Relaxed structures from a DFT study of the etch step (*Si)2SiF2 + HF(g) + HF(g) → (*Si)SiF3 + *SiH + HF(g) (HF breaking the Si-Si back bond, with a second HF as the proton's relay; once the site has reacted with 1 HF) on Si(111), with one H on each top Si atom

They can include metastable forms and reference structures, such as a clean host or a free molecule. Learned potentials proposed many of the starting structures, and made any amorphous part.

A slab (F4H20Si54), relaxed in r2SCAN+rVV10 with the first 27 atoms held:
78
Lattice="11.531 0 0 -5.7655 9.9861 0 0 0 25" pbc="T T F"
H 1.922 1.11 6
H 5.765 1.11 6
H 9.609 1.11 6
H 0 4.438 6
H 3.844 4.438 6
H 7.687 4.438 6
H -1.922 7.767 6
H 1.922 7.767 6
H 5.766 7.767 6
Si 1.922 1.11 7.496
Si 5.765 1.11 7.496
Si 9.609 1.11 7.496
Si 0 4.438 7.496
Si 3.844 4.438 7.496
Si 7.687 4.438 7.496
Si -1.922 7.767 7.496
Si 1.922 7.767 7.496
Si 5.766 7.767 7.496
Si 0 0 8.28
Si 3.844 0 8.28
Si 7.687 0 8.28
Si -1.922 3.329 8.28
Si 1.922 3.329 8.28
Si 5.766 3.329 8.28
Si -3.844 6.657 8.28
Si 0 6.657 8.28
Si 3.844 6.657 8.28
Si 3.852 0.027 10.647
Si 1.916 3.326 10.645
Si 5.766 3.331 10.63
Si 9.601 3.322 10.63
Si 0.024 6.646 10.65
Si -3.788 6.687 10.586
Si 3.843 6.652 10.631
Si 1.908 9.977 10.631
Si 5.755 9.984 10.621
Si 5.828 5.583 11.295
Si -0.011 2.209 11.417
Si 7.678 2.209 11.418
Si -1.913 5.542 11.411
Si -3.845 8.889 11.386
Si -0.009 8.867 11.442
Si 3.834 8.871 11.406
Si 3.839 2.251 11.479
Si 1.944 5.526 11.487
Si 5.851 5.592 13.602
H 4.548 4.84 13.711
Si -3.895 8.816 13.72
Si -0.036 2.193 13.764
Si 7.648 2.185 13.769
Si -1.997 5.536 13.757
Si -0.042 8.843 13.801
Si 3.797 8.852 13.751
Si 3.79 2.141 13.857
Si 1.831 5.534 13.872
Si 1.847 1.007 14.53
Si 9.576 1.081 14.526
Si -0.12 4.409 14.541
Si 7.632 4.402 14.517
Si -1.985 7.744 14.543
Si 5.711 7.735 14.502
Si 5.746 1.068 14.577
Si 1.892 7.768 14.585
Si 3.334 4.134 15.028
H 1.821 0.937 16.02
H 9.584 1.078 16.02
H -0.199 4.352 16.026
H 7.586 4.464 16.007
F 4.425 4.776 16.024
H 5.751 7.678 15.992
H -2.064 7.773 16.028
H 5.789 1.068 16.07
H 1.971 7.843 16.069
F 2.367 3.571 16.258
F -0.108 6.726 17.162
H 1.903 4.473 17.512
H 0.504 6.148 17.582
F 1.611 5.091 18.165

A slab (F4H20Si54), relaxed in r2SCAN+rVV10 with the first 27 atoms held:
78
Lattice="11.531 0 0 -5.7655 9.9861 0 0 0 25" pbc="T T F"
H 1.922 1.11 6
H 5.765 1.11 6
H 9.609 1.11 6
H 0 4.438 6
H 3.844 4.438 6
H 7.687 4.438 6
H -1.922 7.767 6
H 1.922 7.767 6
H 5.766 7.767 6
Si 1.922 1.11 7.496
Si 5.765 1.11 7.496
Si 9.609 1.11 7.496
Si 0 4.438 7.496
Si 3.844 4.438 7.496
Si 7.687 4.438 7.496
Si -1.922 7.767 7.496
Si 1.922 7.767 7.496
Si 5.766 7.767 7.496
Si 0 0 8.28
Si 3.844 0 8.28
Si 7.687 0 8.28
Si -1.922 3.329 8.28
Si 1.922 3.329 8.28
Si 5.766 3.329 8.28
Si -3.844 6.657 8.28
Si 0 6.657 8.28
Si 3.844 6.657 8.28
Si 3.848 0.028 10.645
Si 11.524 -0.001 10.625
Si 1.914 3.327 10.646
Si 5.765 3.331 10.631
Si 9.603 3.319 10.629
Si 0.024 6.646 10.646
Si -3.793 6.686 10.587
Si 3.841 6.654 10.631
Si 1.911 9.98 10.629
Si 5.822 5.581 11.299
Si -0.009 2.211 11.427
Si 7.679 2.211 11.418
Si -1.915 5.541 11.4
Si -3.843 8.886 11.397
Si -0.009 8.87 11.426
Si 3.837 8.873 11.408
Si 3.838 2.252 11.478
Si 1.943 5.528 11.488
Si 5.847 5.594 13.607
Si -1.993 5.529 13.74
Si -3.887 8.817 13.737
Si -0.032 2.201 13.777
Si 7.651 2.187 13.77
H 4.547 4.85 13.755
Si -0.037 8.849 13.778
Si 3.802 8.859 13.754
Si 3.792 2.142 13.857
Si 1.82 5.543 13.87
Si 1.851 1.01 14.541
Si 9.579 1.086 14.532
Si 7.634 4.407 14.512
Si -1.965 7.735 14.53
Si 5.714 7.737 14.506
Si 5.748 1.068 14.573
Si -0.124 4.419 14.557
Si 1.89 7.778 14.576
Si 3.268 4.108 15.044
H 1.832 0.935 16.03
H 9.58 1.079 16.026
H -0.212 4.408 16.04
H 7.595 4.471 16.003
H -1.979 7.731 16.023
H 5.743 7.676 15.998
H 5.79 1.048 16.066
F 4.379 4.777 16.059
H 1.929 7.867 16.061
F 2.33 3.557 16.243
H 3.816 5.384 17.51
F 0.871 6.141 17.608
H 1.749 6.005 17.908
F 3.384 5.815 18.225

A slab (F4H20Si54), relaxed in r2SCAN+rVV10 with the first 27 atoms held:
78
Lattice="11.531 0 0 -5.7655 9.9861 0 0 0 25" pbc="T T F"
H 1.922 1.11 6
H 5.765 1.11 6
H 9.609 1.11 6
H 0 4.438 6
H 3.844 4.438 6
H 7.687 4.438 6
H -1.922 7.767 6
H 1.922 7.767 6
H 5.766 7.767 6
Si 1.922 1.11 7.496
Si 5.765 1.11 7.496
Si 9.609 1.11 7.496
Si 0 4.438 7.496
Si 3.844 4.438 7.496
Si 7.687 4.438 7.496
Si -1.922 7.767 7.496
Si 1.922 7.767 7.496
Si 5.766 7.767 7.496
Si 0 0 8.28
Si 3.844 0 8.28
Si 7.687 0 8.28
Si -1.922 3.329 8.28
Si 1.922 3.329 8.28
Si 5.766 3.329 8.28
Si -3.844 6.657 8.28
Si 0 6.657 8.28
Si 3.844 6.657 8.28
Si 3.848 0.03 10.644
Si 1.914 3.322 10.643
Si 5.766 3.329 10.628
Si 9.603 3.319 10.628
Si 0.024 6.647 10.644
Si -3.792 6.689 10.585
Si 3.844 6.661 10.632
Si 1.917 9.977 10.633
Si 5.75 9.983 10.632
Si 5.824 5.581 11.287
Si -0.01 2.212 11.431
Si 7.679 2.21 11.416
Si -1.915 5.541 11.396
Si -3.844 8.89 11.394
Si -0.009 8.872 11.422
Si 3.833 8.871 11.447
Si 3.839 2.253 11.479
Si 1.946 5.526 11.469
Si 5.85 5.593 13.591
H 4.552 4.845 13.738
Si -1.996 5.532 13.735
Si -3.892 8.823 13.732
Si -0.037 2.198 13.784
Si 7.655 2.186 13.765
Si 1.826 5.538 13.842
Si -0.04 8.852 13.772
Si 3.799 8.858 13.813
Si 3.792 2.145 13.859
Si 1.851 1.014 14.546
Si -0.119 4.425 14.539
Si 7.632 4.406 14.504
Si -1.97 7.74 14.519
Si 5.727 7.725 14.515
Si 5.75 1.071 14.57
Si 9.575 1.097 14.561
Si 1.87 7.758 14.581
Si 3.27 4.116 15.039
H 1.835 0.939 16.034
H 9.57 1.151 16.049
H -0.187 4.453 16.028
H 7.589 4.475 15.994
F 4.385 4.798 16.039
H 5.822 7.62 15.997
H -1.981 7.734 16.014
H 5.794 1.056 16.063
H 1.83 7.765 16.071
F 2.329 3.576 16.238
F 3.899 8.886 17.318
H 4.181 5.779 17.35
H 3.955 8.003 17.629
F 4.047 6.396 18.048

A slab (F3H19Si54), relaxed in r2SCAN+rVV10 with the first 27 atoms held:
76
Lattice="11.531 0 0 -5.7655 9.9861 0 0 0 25" pbc="T T F"
H 1.922 1.11 6
H 5.765 1.11 6
H 9.609 1.11 6
H 0 4.438 6
H 3.844 4.438 6
H 7.687 4.438 6
H -1.922 7.767 6
H 1.922 7.767 6
H 5.766 7.767 6
Si 1.922 1.11 7.496
Si 5.765 1.11 7.496
Si 9.609 1.11 7.496
Si 0 4.438 7.496
Si 3.844 4.438 7.496
Si 7.687 4.438 7.496
Si -1.922 7.767 7.496
Si 1.922 7.767 7.496
Si 5.766 7.767 7.496
Si 0 0 8.28
Si 3.844 0 8.28
Si 7.687 0 8.28
Si -1.922 3.329 8.28
Si 1.922 3.329 8.28
Si 5.766 3.329 8.28
Si -3.844 6.657 8.28
Si 0 6.657 8.28
Si 3.844 6.657 8.28
Si 1.917 3.332 10.65
Si 5.77 3.337 10.642
Si 9.609 3.314 10.624
Si -3.806 6.683 10.592
Si -0.012 6.661 10.611
Si 3.847 6.651 10.627
Si 1.919 9.975 10.626
Si 5.762 9.979 10.629
Si 3.843 0.063 10.672
Si 5.819 5.577 11.339
Si -0.002 2.207 11.426
Si 7.687 2.205 11.41
Si -1.922 5.534 11.388
Si 1.903 5.557 11.401
Si -3.837 8.883 11.405
Si -0.013 8.873 11.398
Si 3.841 8.863 11.415
Si 3.844 2.299 11.561
Si -1.951 5.494 13.725
Si 1.781 5.544 13.74
Si 5.861 5.516 13.654
Si -3.885 8.766 13.746
Si -0.007 8.786 13.734
Si -0.004 2.169 13.778
Si 7.685 2.158 13.754
Si 3.829 8.821 13.766
H 4.666 4.69 13.901
Si 3.838 2.081 13.993
H 2.968 4.784 14.192
Si 9.605 1.053 14.528
Si -0.078 4.39 14.534
Si 7.695 4.376 14.509
Si -1.939 7.7 14.512
Si 1.906 7.723 14.538
Si 5.726 7.672 14.524
Si 1.856 0.953 14.56
Si 5.824 0.967 14.551
H 5.962 0.893 16.034
H 9.595 1.065 16.023
Si 3.713 3.305 16.003
H 7.687 4.423 16.001
H -0.162 4.453 16.019
H -1.932 7.703 16.006
H 1.883 7.741 16.032
H 5.757 7.663 16.017
H 1.77 0.905 16.051
F 4.673 4.525 16.324
F 2.264 3.792 16.43
F 4.077 2.223 17.104
